Relaxed structures from a DFT study of Hf(MeCp)2Me(OMe) adsorbed on bare β-Mo2N(001)

They can include metastable forms and reference structures, such as a clean host or a free molecule. Learned potentials proposed many of the starting structures, and made any amorphous part.

A slab (C14H20HfMo64N32O), relaxed in vdW-DF2 with the first 48 atoms held:
132
Lattice="12.3616 0 0 0 12.3616 0 0 0 30.867" pbc="T T F"
Mo 3.091 0 5.144
Mo 9.271 0 5.144
Mo 0 3.091 5.144
Mo 6.181 3.091 5.144
Mo 3.091 6.181 5.144
Mo 9.271 6.181 5.144
Mo 0 9.271 5.144
Mo 6.181 9.271 5.144
N 4.635 1.545 5.259
N 10.817 1.545 5.259
N 1.545 4.635 5.259
N 7.726 4.635 5.259
N 4.635 7.726 5.259
N 10.817 7.726 5.259
N 1.545 10.817 5.259
N 7.726 10.817 5.259
Mo 0 0 5.372
Mo 6.181 0 5.372
Mo 3.091 3.091 5.372
Mo 9.271 3.091 5.372
Mo 0 6.181 5.372
Mo 6.181 6.181 5.372
Mo 3.091 9.271 5.372
Mo 9.271 9.271 5.372
Mo 1.545 1.545 7.177
Mo 7.726 1.545 7.177
Mo 4.635 4.635 7.177
Mo 10.817 4.635 7.177
Mo 1.545 7.726 7.177
Mo 7.726 7.726 7.177
Mo 4.635 10.817 7.177
Mo 10.817 10.817 7.177
N 3.091 0 7.29
N 9.271 0 7.29
N 0 3.091 7.29
N 6.181 3.091 7.29
N 3.091 6.181 7.29
N 9.271 6.181 7.29
N 0 9.271 7.29
N 6.181 9.271 7.29
Mo 4.635 1.545 7.404
Mo 10.817 1.545 7.404
Mo 1.545 4.635 7.404
Mo 7.726 4.635 7.404
Mo 4.635 7.726 7.404
Mo 10.817 7.726 7.404
Mo 1.545 10.817 7.404
Mo 7.726 10.817 7.404
N 7.707 1.547 9.336
N 10.807 4.638 9.338
N 4.637 10.822 9.334
N 10.822 10.811 9.338
Mo 6.164 0.001 9.386
N 1.532 1.532 9.433
Mo 9.239 3.094 9.442
N 4.617 4.621 9.36
Mo 6.197 6.188 9.432
N 1.556 7.739 9.359
N 7.731 7.737 9.357
Mo 0.008 12.351 9.354
Mo 3.059 3.055 9.534
Mo 0.02 6.179 9.456
Mo 3.124 9.3 9.489
Mo 9.298 9.274 9.454
Mo 3.11 0 9.62
Mo 9.283 0.011 9.586
Mo 0.015 3.122 9.605
Mo 6.212 3.13 9.597
Mo 3.102 6.194 9.6
Mo 9.269 6.179 9.6
Mo 6.163 9.256 9.616
Mo 12.346 9.257 9.608
Mo 10.824 1.501 11.256
Mo 1.483 4.595 11.346
Mo 7.711 4.636 11.306
Mo 4.645 7.686 11.301
Mo 10.822 7.724 11.307
Mo 7.721 10.832 11.276
Mo 1.523 10.889 11.35
Mo 4.612 1.456 11.375
Mo 7.864 1.607 11.381
Mo 4.697 4.708 11.397
Mo 10.798 4.654 11.375
Mo 1.506 7.729 11.396
Mo 7.719 7.756 11.402
Mo 10.692 10.76 11.392
N 12.337 0.028 11.482
Mo 4.519 10.792 11.503
N 6.238 12.349 11.524
Mo 1.728 1.77 11.588
N 9.315 3.139 11.714
N 3.275 3.227 11.721
N 6.235 6.211 11.708
N 12.339 6.192 11.693
N 3.065 9.182 11.674
N 9.244 9.238 11.729
H 5.779 2.26 13.411
C 0.889 2.954 13.439
H 0.654 10.256 13.356
H 0.997 4.071 13.47
H 12.192 2.776 13.648
O 4.633 10.754 13.7
H 0.089 0.443 14.04
H 7.199 11.994 14.009
C 1.15 10.838 14.139
C 5.233 1.814 14.239
H 4.967 8.756 14.211
H 6.41 9.784 14.206
Hf 3.336 12.329 14.186
H 1.461 2.646 14.316
H 2.695 8.41 14.288
H 3.502 3.214 14.448
C 5.348 9.75 14.459
C 0.75 12.147 14.573
C 4.066 2.388 14.846
C 7.081 0.115 14.981
C 5.757 0.817 15.114
H 7.897 0.84 15.074
C 2.323 8.782 15.244
C 1.926 10.233 15.175
H 1.447 8.179 15.507
H 5.218 9.934 15.53
C 1.329 0.011 15.835
H 7.215 11.725 15.762
H 3.083 8.606 16.007
C 3.835 1.705 16.055
C 4.851 0.698 16.198
C 2.087 11.204 16.195
H 1.189 0.89 16.44
H 3.062 1.924 16.77
H 4.976 0.043 17.048
H 2.609 11.05 17.127
